Relaxed structures from a DFT study of these cases:
- an antiparallel bilayer of SnSe2 in AbC AcB stacking; at +4% biaxial strain, sites lettered from the bottom, anions in capitals
- an antiparallel bilayer of SnSe2 midway between AbC AcB and AbC BaC stacking; at +4% biaxial strain, sites lettered from the bottom, anions in capitals
- an antiparallel bilayer of SnSe2 in AbC CbA stacking; at +4% biaxial strain, sites lettered from the bottom, anions in capitals
- an antiparallel bilayer of SnSe2 sliding from AbC AcB to AbC BaC stacking; at +4% biaxial strain, sites lettered from the bottom, anions in capitals
- an antiparallel bilayer of SnSe2 with its upper layer shifted 1/6 of the cell's long diagonal from AbC CbA stacking; at +4% biaxial strain, sites lettered from the bottom, anions in capitals
- an antiparallel bilayer of SnSe2 with its upper layer shifted 5/12 of the cell's long diagonal from AbC CbA stacking; at +4% biaxial strain, sites lettered from the bottom, anions in capitals

They can include metastable forms, forms that only their symmetry keeps from distorting, and reference structures, such as a clean host or a free molecule. Many lattices were held, and may come from another functional.

A free-standing sheet (2 Se and 1 Sn atoms), relaxed in r2SCAN+rVV10:
3
Lattice="3.4366 -1.9841 0 3.4366 1.9841 0 0 0 18" pbc="T T F"
Se 0 0 7.47
Sn 2.291 0 9
Se 4.582 0 10.53

A free-standing sheet (4 Se and 2 Sn atoms), relaxed in r2SCAN+rVV10:
6
Lattice="3.4366 -1.9841 0 3.4366 1.9841 0 0 0 24" pbc="T T F"
Se 0 0 6.966
Sn 2.291 0 8.496
Se 4.582 0 10.028
Se 4.582 0 13.972
Sn 2.291 0 15.504
Se 0 0 17.034

A free-standing sheet (4 Se and 2 Sn atoms), relaxed in r2SCAN+rVV10 with the layers' lateral shift held:
6
Lattice="3.4366 -1.9841 0 3.4366 1.9841 0 0 0 24" pbc="T T F"
Se 0.012 0 7.163
Sn 2.298 0 8.694
Se 4.563 0 10.226
Se 5.742 0 13.775
Sn 3.431 0 15.306
Se 1.138 0 16.836

A free-standing sheet (4 Se and 2 Sn atoms), relaxed in r2SCAN+rVV10:
6
Lattice="3.4366 -1.9841 0 3.4366 1.9841 0 0 0 24" pbc="T T F"
Se 0 0 7.458
Sn 2.291 0 8.989
Se 4.582 0 10.522
Se 0 0 13.479
Sn 4.582 0 15.013
Se 2.291 0 16.54

A free-standing sheet (4 Se and 2 Sn atoms), relaxed in r2SCAN+rVV10 with the layers' lateral shift held:
6
Lattice="3.4366 -1.9841 0 3.4366 1.9841 0 0 0 24" pbc="T T F"
Se 6.863 0 7.41
Sn 2.285 0 8.941
Se 4.599 0 10.475
Se 0.571 0 13.526
Sn 5.156 0 15.06
Se 2.864 0 16.588

A free-standing sheet (4 Se and 2 Sn atoms), relaxed in r2SCAN+rVV10 with the layers' lateral shift held:
6
Lattice="3.4366 -1.9841 0 3.4366 1.9841 0 0 0 24" pbc="T T F"
Se 6.866 0 7.367
Sn 2.288 0 8.896
Se 4.592 0 10.429
Se 1.156 0 13.571
Sn 5.725 0 15.104
Se 3.43 0 16.633

A free-standing sheet (2 Se and 1 Sn atoms), relaxed in r2SCAN+rVV10:
3
Lattice="3.4126 -1.9841 0 3.4126 1.9841 0 0 0 18" pbc="T T F"
Se 0 0 7.465
Sn 2.275 0 9
Se 4.55 0 10.535

A free-standing sheet (2 Se and 1 Sn atoms), relaxed in r2SCAN+rVV10:
3
Lattice="3.4607 -1.9841 0 3.4607 1.9841 0 0 0 18" pbc="T T F"
Se 6.92 0 7.475
Sn 2.307 0 9
Se 4.615 0 10.525

A free-standing sheet (2 Se and 1 Sn atoms), relaxed in rev-vdW-DF2:
3
Lattice="3.4571 -1.996 0 3.4571 1.996 0 0 0 18" pbc="T T F"
Se 0 0 7.445
Sn 2.305 0 9
Se 4.61 0 10.555

A free-standing sheet (4 Se and 2 Sn atoms), relaxed in rev-vdW-DF2:
6
Lattice="3.4571 -1.996 0 3.4571 1.996 0 0 0 24" pbc="T T F"
Se 0 0 6.972
Sn 2.305 0 8.528
Se 4.61 0 10.085
Se 4.61 0 13.915
Sn 2.305 0 15.472
Se 0 0 17.028

A free-standing sheet (4 Se and 2 Sn atoms), relaxed in rev-vdW-DF2 with the layers' lateral shift held:
6
Lattice="3.4571 -1.996 0 3.4571 1.996 0 0 0 24" pbc="T T F"
Se 0.023 0 7.205
Sn 2.316 0 8.762
Se 4.576 0 10.324
Se 5.786 0 13.678
Sn 3.446 0 15.238
Se 1.139 0 16.793

A free-standing sheet (4 Se and 2 Sn atoms), relaxed in rev-vdW-DF2:
6
Lattice="3.4571 -1.996 0 3.4571 1.996 0 0 0 24" pbc="T T F"
Se 0 0 7.54
Sn 2.305 0 9.097
Se 4.61 0 10.66
Se 0 0 13.336
Sn 4.61 0 14.909
Se 2.305 0 16.458

A free-standing sheet (4 Se and 2 Sn atoms), relaxed in rev-vdW-DF2 with the layers' lateral shift held:
6
Lattice="3.4571 -1.996 0 3.4571 1.996 0 0 0 24" pbc="T T F"
Se 6.892 0 7.498
Sn 2.293 0 9.055
Se 4.643 0 10.622
Se 0.575 0 13.379
Sn 5.188 0 14.948
Se 2.879 0 16.499

A free-standing sheet (4 Se and 2 Sn atoms), relaxed in rev-vdW-DF2 with the layers' lateral shift held:
6
Lattice="3.4571 -1.996 0 3.4571 1.996 0 0 0 24" pbc="T T F"
Se 6.899 0 7.449
Sn 2.3 0 9.003
Se 4.63 0 10.57
Se 1.173 0 13.43
Sn 5.757 0 14.997
Se 3.442 0 16.551

A free-standing sheet (2 Se and 1 Sn atoms), relaxed in rev-vdW-DF2:
3
Lattice="3.4329 -1.996 0 3.4329 1.996 0 0 0 18" pbc="T T F"
Se 0 0 7.441
Sn 2.289 0 9
Se 4.577 0 10.559

A free-standing sheet (2 Se and 1 Sn atoms), relaxed in rev-vdW-DF2:
3
Lattice="3.4813 -1.996 0 3.4813 1.996 0 0 0 18" pbc="T T F"
Se 0 0 7.45
Sn 2.321 0 9
Se 4.642 0 10.55

A free-standing sheet (2 Se and 1 Sn atoms), relaxed in optB86b-vdW:
3
Lattice="3.4504 -1.9921 0 3.4504 1.9921 0 0 0 18" pbc="T T F"
Se 0 0 7.445
Sn 2.3 0 9
Se 4.6 0 10.555

A free-standing sheet (4 Se and 2 Sn atoms), relaxed in optB86b-vdW:
6
Lattice="3.4504 -1.9921 0 3.4504 1.9921 0 0 0 24" pbc="T T F"
Se 0 0 6.973
Sn 2.3 0 8.529
Se 4.6 0 10.087
Se 4.6 0 13.913
Sn 2.3 0 15.471
Se 0 0 17.027

A free-standing sheet (4 Se and 2 Sn atoms), relaxed in optB86b-vdW with the layers' lateral shift held:
6
Lattice="3.4504 -1.9921 0 3.4504 1.9921 0 0 0 24" pbc="T T F"
Se 0.022 0 7.2
Sn 2.311 0 8.757
Se 4.568 0 10.319
Se 5.774 0 13.683
Sn 3.44 0 15.243
Se 1.137 0 16.798

A free-standing sheet (4 Se and 2 Sn atoms), relaxed in optB86b-vdW:
6
Lattice="3.4504 -1.9921 0 3.4504 1.9921 0 0 0 24" pbc="T T F"
Se 0 0 7.529
Sn 2.3 0 9.086
Se 4.6 0 10.649
Se 0 0 13.348
Sn 4.6 0 14.919
Se 2.3 0 16.469

A free-standing sheet (4 Se and 2 Sn atoms), relaxed in optB86b-vdW with the layers' lateral shift held:
6
Lattice="3.4504 -1.9921 0 3.4504 1.9921 0 0 0 24" pbc="T T F"
Se 6.88 0 7.489
Sn 2.29 0 9.046
Se 4.632 0 10.612
Se 0.574 0 13.388
Sn 5.178 0 14.957
Se 2.874 0 16.508

A free-standing sheet (4 Se and 2 Sn atoms), relaxed in optB86b-vdW with the layers' lateral shift held:
6
Lattice="3.4504 -1.9921 0 3.4504 1.9921 0 0 0 24" pbc="T T F"
Se 6.886 0 7.439
Sn 2.296 0 8.994
Se 4.619 0 10.559
Se 1.169 0 13.441
Sn 5.746 0 15.006
Se 3.436 0 16.561

A free-standing sheet (2 Se and 1 Sn atoms), relaxed in optB86b-vdW:
3
Lattice="3.4262 -1.9921 0 3.4262 1.9921 0 0 0 18" pbc="T T F"
Se 0 0 7.44
Sn 2.284 0 9
Se 4.568 0 10.56

A free-standing sheet (2 Se and 1 Sn atoms), relaxed in optB86b-vdW:
3
Lattice="3.4745 -1.9921 0 3.4745 1.9921 0 0 0 18" pbc="T T F"
Se 0 0 7.45
Sn 2.316 0 9
Se 4.633 0 10.55

A free-standing sheet (2 Se and 1 Sn atoms), relaxed in LDA:
3
Lattice="3.3966 -1.961 0 3.3966 1.961 0 0 0 18" pbc="T T F"
Se 0 0 7.47
Sn 2.264 0 9
Se 4.529 0 10.53

A free-standing sheet (4 Se and 2 Sn atoms), relaxed in LDA:
6
Lattice="3.3966 -1.961 0 3.3966 1.961 0 0 0 24" pbc="T T F"
Se 0 0 7.057
Sn 2.264 0 8.588
Se 4.529 0 10.121
Se 4.529 0 13.879
Sn 2.264 0 15.412
Se 0 0 16.943

A free-standing sheet (4 Se and 2 Sn atoms), relaxed in LDA with the layers' lateral shift held:
6
Lattice="3.3966 -1.961 0 3.3966 1.961 0 0 0 24" pbc="T T F"
Se 0.023 0 7.312
Sn 2.275 0 8.843
Se 4.495 0 10.383
Se 5.684 0 13.619
Sn 3.387 0 15.157
Se 1.119 0 16.686

A free-standing sheet (4 Se and 2 Sn atoms), relaxed in LDA:
6
Lattice="3.3966 -1.961 0 3.3966 1.961 0 0 0 24" pbc="T T F"
Se 0 0 7.666
Sn 2.264 0 9.197
Se 4.529 0 10.741
Se 0 0 13.252
Sn 4.529 0 14.81
Se 2.264 0 16.333

A free-standing sheet (4 Se and 2 Sn atoms), relaxed in LDA with the layers' lateral shift held:
6
Lattice="3.3966 -1.961 0 3.3966 1.961 0 0 0 24" pbc="T T F"
Se 6.765 0 7.634
Sn 2.251 0 9.165
Se 4.57 0 10.715
Se 0.567 0 13.284
Sn 5.097 0 14.839
Se 2.827 0 16.363

A free-standing sheet (4 Se and 2 Sn atoms), relaxed in LDA with the layers' lateral shift held:
6
Lattice="3.3966 -1.961 0 3.3966 1.961 0 0 0 24" pbc="T T F"
Se 6.772 0 7.587
Sn 2.258 0 9.116
Se 4.556 0 10.666
Se 1.159 0 13.334
Sn 5.655 0 14.884
Se 3.376 0 16.413

A free-standing sheet (2 Se and 1 Sn atoms), relaxed in LDA:
3
Lattice="3.3728 -1.961 0 3.3728 1.961 0 0 0 18" pbc="T T F"
Se 0 0 7.465
Sn 2.249 0 9
Se 4.497 0 10.535

A free-standing sheet (2 Se and 1 Sn atoms), relaxed in LDA:
3
Lattice="3.4204 -1.961 0 3.4204 1.961 0 0 0 18" pbc="T T F"
Se 0 0 7.475
Sn 2.28 0 9
Se 4.561 0 10.525

A free-standing sheet (4 Se and 2 Sn atoms), relaxed in r2SCAN+rVV10 with the layers' lateral shift held:
6
Lattice="3.4366 -1.9841 0 3.4366 1.9841 0 0 0 24" pbc="T T F"
Se 3.432 1.972 7.282
Sn 2.29 -0.008 8.812
Se 4.588 0.019 10.345
Se 1.152 0.477 13.655
Sn 5.726 0.504 15.188
Se 3.432 0.508 16.718
